Relaxed structures from a DFT study of CF adsorbed on amorphous SiO2 with 4.1 OH per nm²

They can include metastable forms and reference structures, such as a clean host or a free molecule. Learned potentials proposed many of the starting structures, and made any amorphous part.

A slab (CFH12O60Si29, net moment 1 μB), relaxed in r2SCAN+rVV10 with the first 34 atoms held:
103
Lattice="12.0481 0 0 -0.1842 12.0409 0 0 0 28" pbc="T T F"
H 6.495 8.504 5
H 1.397 2.37 5.221
H 5.891 4.253 5.189
H 11.44 11.547 5.236
O 0.269 11.591 5.618
O 0.771 2.226 5.933
O 8.161 3.645 6.092
H 10.633 4.226 6.212
Si 6.606 3.958 6.436
Si 6.571 8.685 6.449
Si 0.771 0.764 6.654
O 7.192 10.182 6.744
H 2.94 4.14 6.884
Si 9.444 3.98 7.027
O 5.941 2.668 7.147
O 7.549 7.546 7.092
O 5.076 8.57 7.086
O 2.237 0.405 7.21
O 6.488 5.182 7.481
O 9.145 0.083 7.704
O 11.695 0.874 7.784
O 9.067 5.368 7.81
O 3.884 10.753 7.875
O 9.703 2.679 7.951
Si 7.654 6.183 7.968
Si 7.948 10.878 8
Si 3.326 0.06 8.346
Si 10.2 1.178 8.301
Si 4.285 9.267 8.312
O 8.806 9.659 8.647
O 2.967 8.441 8.835
O 6.863 11.426 9.101
O 5.329 9.28 9.562
O 2.308 11.819 9.685
Si 3.018 4.296 8.328
O 3.013 5.893 8.456
O 4.47 1.163 8.66
Si 5.366 2.514 8.667
O 4.388 3.748 8.972
O 1.811 3.6 9.161
O 7.33 6.418 9.537
Si 2.846 7.019 9.568
O 6.538 2.609 9.793
O 10.349 1.098 9.903
Si 9.194 9.475 10.216
O 1.4 6.784 10.272
O 11.73 3.282 10.544
O 10.68 9.997 10.507
O 4.125 7.028 10.583
Si 1.299 3.313 10.672
O 8.997 7.964 10.718
Si 7.107 11.498 10.704
O 9.041 3.186 10.775
Si 10.452 2.37 10.91
Si 4.961 8.401 10.91
O 7.963 0.868 11.046
Si 7.606 2.442 11.003
Si 7.658 7.075 10.97
Si 2.011 0.282 11.142
O 8.178 10.367 11.104
O 1.941 1.914 11.219
O 0.337 11.778 11.379
O 6.401 7.983 11.493
O 1.677 4.575 11.656
Si 1.17 6.126 11.741
O 5.862 11.326 11.722
O 3.969 9.257 11.848
Si 11.423 10.575 11.819
C 5.167 4.618 11.936
O 7.973 6.067 12.187
O 2.769 11.624 12.267
O 10.729 1.839 12.402
O 11.709 6.153 12.353
O 0.217 9.313 12.381
O 7.127 2.77 12.519
O 1.965 7.176 12.708
O 10.363 11.23 12.886
Si 3.375 10.279 12.956
F 5.143 5.199 13.073
Si 1.177 8.454 13.371
Si 5.955 11.284 13.373
Si 10.307 0.712 13.471
H 8.015 10.413 13.455
Si 8.248 6.483 13.746
O 8.751 0.958 13.815
Si 11.204 6.609 13.849
O 9.717 7.202 13.792
O 7.145 10.275 13.849
O 6.229 0.735 13.945
Si 7.383 1.861 13.875
O 2.288 9.5 13.882
O 4.579 10.677 13.937
H 7.04 8.365 14.138
O 7.117 7.427 14.371
O 0.171 7.749 14.437
O 8.341 5.131 14.649
O 11.265 0.965 14.751
O 11.116 5.312 14.837
H 11.837 4.68 14.892
H 9.246 4.939 14.946
H 7.531 3.716 15.066
O 7.293 2.774 15.177
H 11.184 0.397 15.518

A slab (CFH12O60Si29, net moment 1 μB), relaxed in r2SCAN+rVV10 with the first 34 atoms held:
103
Lattice="12.0481 0 0 -0.1842 12.0409 0 0 0 28" pbc="T T F"
H 6.495 8.504 5
H 1.397 2.37 5.221
H 5.891 4.253 5.189
H 11.44 11.547 5.236
O 0.269 11.591 5.618
O 0.771 2.226 5.933
O 8.161 3.645 6.092
H 10.633 4.226 6.212
Si 6.606 3.958 6.436
Si 6.571 8.685 6.449
Si 0.771 0.764 6.654
O 7.192 10.182 6.744
H 2.94 4.14 6.884
Si 9.444 3.98 7.027
O 5.941 2.668 7.147
O 7.549 7.546 7.092
O 5.076 8.57 7.086
O 2.237 0.405 7.21
O 6.488 5.182 7.481
O 9.145 0.083 7.704
O 11.695 0.874 7.784
O 9.067 5.368 7.81
O 3.884 10.753 7.875
O 9.703 2.679 7.951
Si 7.654 6.183 7.968
Si 7.948 10.878 8
Si 3.326 0.06 8.346
Si 10.2 1.178 8.301
Si 4.285 9.267 8.312
O 8.806 9.659 8.647
O 2.967 8.441 8.835
O 6.863 11.426 9.101
O 5.329 9.28 9.562
O 2.308 11.819 9.685
Si 3.016 4.298 8.33
O 3.018 5.894 8.464
O 4.471 1.164 8.66
Si 5.366 2.515 8.669
O 4.382 3.745 8.988
O 1.803 3.604 9.156
O 7.321 6.421 9.535
Si 2.856 7.023 9.575
O 6.526 2.624 9.812
O 10.351 1.097 9.902
Si 9.202 9.474 10.212
O 1.409 6.788 10.28
O 11.722 3.285 10.548
O 10.689 9.996 10.491
O 4.134 7.033 10.587
Si 1.29 3.314 10.666
O 9.008 7.96 10.713
Si 7.111 11.489 10.703
O 9.038 3.182 10.781
Si 10.448 2.366 10.913
Si 4.952 8.413 10.923
O 7.966 0.862 11.032
Si 7.605 2.433 11.012
Si 7.652 7.097 10.957
Si 2.012 0.286 11.142
O 8.19 10.366 11.103
O 1.94 1.92 11.212
O 0.339 11.778 11.372
O 6.417 8.027 11.477
O 1.679 4.572 11.653
Si 1.171 6.123 11.742
O 5.872 11.315 11.726
O 3.923 9.307 11.788
Si 11.432 10.568 11.806
O 7.925 6.061 12.165
O 11.705 6.153 12.345
O 2.762 11.65 12.284
O 10.728 1.829 12.403
O 0.225 9.299 12.352
O 7.129 2.748 12.527
O 1.962 7.162 12.726
Si 3.363 10.286 12.946
O 10.376 11.213 12.881
Si 1.173 8.455 13.367
Si 5.956 11.26 13.377
Si 10.311 0.693 13.466
F 4.796 5.749 13.527
H 8.015 10.391 13.472
Si 8.232 6.463 13.72
O 8.753 0.923 13.804
Si 11.188 6.616 13.834
C 4.64 6.992 13.799
O 9.692 7.195 13.758
Si 7.389 1.835 13.875
O 2.272 9.51 13.873
O 7.14 10.241 13.852
O 4.576 10.656 13.926
O 6.236 0.709 13.956
H 7.02 8.349 14.135
O 7.091 7.404 14.356
O 0.145 7.762 14.422
O 8.329 5.116 14.624
O 11.266 0.95 14.748
O 11.094 5.327 14.831
H 11.832 4.722 14.932
H 9.232 4.929 14.93
H 7.527 3.687 15.066
O 7.323 2.741 15.186
H 11.198 0.371 15.508

A slab (CFH12O60Si29, net moment 1 μB), relaxed in r2SCAN+rVV10 with the first 34 atoms held:
103
Lattice="12.0481 0 0 -0.1842 12.0409 0 0 0 28" pbc="T T F"
H 6.495 8.504 5
H 1.397 2.37 5.221
H 5.891 4.253 5.189
H 11.44 11.547 5.236
O 0.269 11.591 5.618
O 0.771 2.226 5.933
O 8.161 3.645 6.092
H 10.633 4.226 6.212
Si 6.606 3.958 6.436
Si 6.571 8.685 6.449
Si 0.771 0.764 6.654
O 7.192 10.182 6.744
H 2.94 4.14 6.884
Si 9.444 3.98 7.027
O 5.941 2.668 7.147
O 7.549 7.546 7.092
O 5.076 8.57 7.086
O 2.237 0.405 7.21
O 6.488 5.182 7.481
O 9.145 0.083 7.704
O 11.695 0.874 7.784
O 9.067 5.368 7.81
O 3.884 10.753 7.875
O 9.703 2.679 7.951
Si 7.654 6.183 7.968
Si 7.948 10.878 8
Si 3.326 0.06 8.346
Si 10.2 1.178 8.301
Si 4.285 9.267 8.312
O 8.806 9.659 8.647
O 2.967 8.441 8.835
O 6.863 11.426 9.101
O 5.329 9.28 9.562
O 2.308 11.819 9.685
Si 3.006 4.296 8.331
O 3.002 5.892 8.463
O 4.473 1.165 8.662
Si 5.362 2.52 8.666
O 4.376 3.748 8.986
O 1.799 3.593 9.159
O 7.321 6.419 9.536
Si 2.849 7.021 9.575
O 6.529 2.651 9.801
O 10.351 1.091 9.901
Si 9.2 9.476 10.216
O 1.41 6.787 10.291
O 10.69 9.986 10.495
O 11.733 3.262 10.573
O 4.135 7.03 10.578
Si 1.3 3.305 10.676
O 8.998 7.963 10.716
Si 7.11 11.494 10.706
O 9.054 3.18 10.788
Si 10.456 2.344 10.93
Si 4.961 8.403 10.912
O 7.958 0.875 11.005
Si 7.613 2.446 10.992
Si 7.654 7.086 10.964
Si 2.016 0.28 11.142
O 8.19 10.373 11.105
O 1.96 1.913 11.221
O 0.342 11.777 11.356
O 6.408 8.002 11.489
O 1.696 4.566 11.652
O 5.878 11.339 11.745
Si 1.185 6.114 11.755
Si 11.456 10.553 11.799
O 3.973 9.262 11.852
O 7.933 6.05 12.168
O 0.274 9.29 12.319
O 2.767 11.622 12.27
O 10.72 1.788 12.413
O 11.72 6.133 12.361
O 7.126 2.756 12.511
O 1.978 7.152 12.735
O 10.429 11.186 12.899
Si 3.369 10.277 12.961
Si 1.187 8.445 13.365
Si 5.946 11.291 13.398
Si 10.306 0.645 13.484
H 8.018 10.47 13.619
O 8.713 0.843 13.713
Si 8.232 6.471 13.723
O 9.7 7.183 13.749
Si 7.412 1.811 13.82
Si 11.195 6.612 13.843
O 2.29 9.492 13.887
O 7.116 10.275 13.896
O 4.566 10.687 13.945
O 6.209 0.751 13.975
H 7.032 8.355 14.139
O 7.109 7.414 14.36
O 0.147 7.771 14.416
O 8.325 5.114 14.623
O 11.096 0.826 14.871
H 7.633 3.721 14.947
O 11.095 5.346 14.864
H 11.847 4.78 15.047
H 9.209 4.939 14.993
O 7.498 2.753 15.137
H 10.604 1.383 15.509
C 9.24 2.65 16.388
F 8.606 2.429 17.479

A slab (CFH12O60Si29, net moment 1 μB), relaxed in r2SCAN+rVV10 with the first 34 atoms held:
103
Lattice="12.0481 0 0 -0.1842 12.0409 0 0 0 28" pbc="T T F"
H 6.495 8.504 5
H 1.397 2.37 5.221
H 5.891 4.253 5.189
H 11.44 11.547 5.236
O 0.269 11.591 5.618
O 0.771 2.226 5.933
O 8.161 3.645 6.092
H 10.633 4.226 6.212
Si 6.606 3.958 6.436
Si 6.571 8.685 6.449
Si 0.771 0.764 6.654
O 7.192 10.182 6.744
H 2.94 4.14 6.884
Si 9.444 3.98 7.027
O 5.941 2.668 7.147
O 7.549 7.546 7.092
O 5.076 8.57 7.086
O 2.237 0.405 7.21
O 6.488 5.182 7.481
O 9.145 0.083 7.704
O 11.695 0.874 7.784
O 9.067 5.368 7.81
O 3.884 10.753 7.875
O 9.703 2.679 7.951
Si 7.654 6.183 7.968
Si 7.948 10.878 8
Si 3.326 0.06 8.346
Si 10.2 1.178 8.301
Si 4.285 9.267 8.312
O 8.806 9.659 8.647
O 2.967 8.441 8.835
O 6.863 11.426 9.101
O 5.329 9.28 9.562
O 2.308 11.819 9.685
Si 2.973 4.284 8.345
O 2.847 5.868 8.573
O 4.461 1.178 8.66
Si 5.352 2.532 8.667
O 4.376 3.776 8.97
O 1.801 3.49 9.14
O 7.275 6.475 9.502
Si 2.814 7.051 9.643
O 6.509 2.637 9.816
O 10.37 1.098 9.895
Si 9.207 9.47 10.217
O 1.421 6.935 10.483
O 10.691 9.979 10.546
O 11.723 3.319 10.575
O 4.143 7.034 10.589
O 9.037 3.191 10.734
Si 1.298 3.305 10.677
O 9.001 7.953 10.709
Si 7.115 11.501 10.705
Si 10.447 2.381 10.886
Si 7.653 7.085 10.937
Si 4.984 8.401 10.912
O 7.964 0.878 11.034
Si 7.606 2.453 11.002
O 8.188 10.365 11.1
Si 2.03 0.264 11.156
O 1.876 1.887 11.24
O 6.418 7.977 11.524
O 0.43 11.621 11.493
O 1.791 4.599 11.568
O 5.888 11.321 11.737
O 3.998 9.261 11.843
Si 1.154 6.088 11.854
Si 11.402 10.506 11.903
O 7.92 5.902 11.986
O 2.908 11.709 12.222
O 10.693 1.786 12.349
O 11.683 5.819 12.383
O 7.158 2.801 12.52
O 0.017 9.181 12.565
Si 3.44 10.34 12.911
O 10.347 11.224 12.926
O 1.73 7.102 13.01
H 7.914 10.141 13.283
Si 6.002 11.309 13.395
Si 10.276 0.708 13.457
Si 8.454 5.863 13.506
Si 1.131 8.526 13.535
O 9.598 4.714 13.616
Si 11.2 4.994 13.711
O 0.061 3.683 13.85
O 9.019 7.354 13.822
O 2.285 9.611 13.76
O 6.229 0.781 13.934
O 8.754 0.991 13.86
Si 7.394 1.897 13.883
O 7.213 10.373 13.899
O 4.614 10.698 13.939
H 11.837 2.85 14.264
O 7.285 5.42 14.556
H 6.51 5.98 14.636
O 11.291 1.069 14.686
H 9.311 7.524 14.725
F 0.452 8.302 14.936
H 7.275 3.773 15.082
O 7.366 2.811 15.19
C 11.488 5.937 15.365
H 11.136 0.707 15.56
O 10.673 6.413 16.079

A slab (CFH12O60Si29, net moment 1 μB), relaxed in r2SCAN+rVV10 with the first 34 atoms held:
103
Lattice="12.0481 0 0 -0.1842 12.0409 0 0 0 28" pbc="T T F"
H 6.5 8.5 5
H 1.4 2.37 5.22
H 5.89 4.25 5.19
H 11.44 11.55 5.24
O 0.27 11.59 5.62
O 0.77 2.23 5.93
O 8.16 3.64 6.09
H 10.63 4.23 6.21
Si 6.61 3.96 6.44
Si 6.57 8.68 6.45
Si 0.77 0.76 6.65
O 7.19 10.18 6.74
H 2.94 4.14 6.88
Si 9.44 3.98 7.03
O 7.55 7.55 7.09
O 5.08 8.57 7.09
O 2.24 0.4 7.21
O 5.94 2.67 7.15
O 6.49 5.18 7.48
O 9.14 0.08 7.7
O 11.7 0.87 7.78
O 9.07 5.37 7.81
O 3.88 10.75 7.88
O 9.7 2.68 7.95
Si 7.65 6.18 7.97
Si 7.95 10.88 8
Si 10.2 1.18 8.3
Si 4.28 9.27 8.31
Si 3.33 0.06 8.35
O 8.81 9.66 8.65
O 2.97 8.44 8.84
O 6.86 11.43 9.1
O 5.33 9.28 9.56
O 2.31 11.82 9.68
Si 3.018 4.295 8.325
O 3.024 5.892 8.447
O 4.477 1.161 8.664
Si 5.368 2.515 8.672
O 4.383 3.745 8.988
O 1.807 3.599 9.152
O 7.319 6.418 9.538
Si 2.856 7.013 9.564
O 6.53 2.627 9.812
O 10.354 1.097 9.9
Si 9.195 9.476 10.218
O 1.407 6.769 10.258
O 11.732 3.278 10.547
O 10.681 9.998 10.506
O 4.136 7.022 10.574
Si 1.3 3.308 10.665
O 8.998 7.962 10.716
Si 7.106 11.495 10.703
O 9.043 3.184 10.773
Si 10.452 2.367 10.912
Si 4.958 8.399 10.906
O 7.968 0.864 11.033
Si 7.61 2.437 11.013
Si 7.653 7.085 10.966
Si 2.013 0.279 11.139
O 8.176 10.364 11.104
O 1.95 1.913 11.211
O 0.337 11.78 11.372
O 6.403 7.996 11.495
O 1.695 4.567 11.647
Si 1.178 6.116 11.729
O 5.862 11.327 11.723
O 3.959 9.258 11.835
Si 11.425 10.576 11.817
O 7.946 6.059 12.174
O 11.716 6.128 12.338
O 2.767 11.621 12.266
O 10.724 1.834 12.403
O 0.219 9.314 12.372
O 7.136 2.757 12.525
O 1.958 7.176 12.691
O 10.368 11.227 12.887
Si 3.371 10.272 12.95
Si 1.173 8.449 13.362
Si 5.952 11.279 13.374
Si 10.304 0.707 13.474
H 8.021 10.437 13.495
Si 8.25 6.45 13.731
O 8.745 0.932 13.813
Si 11.208 6.588 13.832
F 4.544 6.909 13.797
O 9.718 7.171 13.756
O 7.14 10.261 13.846
Si 7.384 1.853 13.879
O 2.285 9.492 13.878
O 4.578 10.663 13.931
O 6.229 0.726 13.951
H 7.082 8.393 14.118
C 5.372 6.034 14.257
O 7.176 7.461 14.391
O 0.164 7.738 14.42
O 8.347 5.116 14.648
O 11.261 0.966 14.753
O 11.123 5.299 14.829
H 11.854 4.684 14.913
H 9.249 4.929 14.955
H 7.488 3.707 15.076
O 7.319 2.752 15.191
H 11.152 0.429 15.539
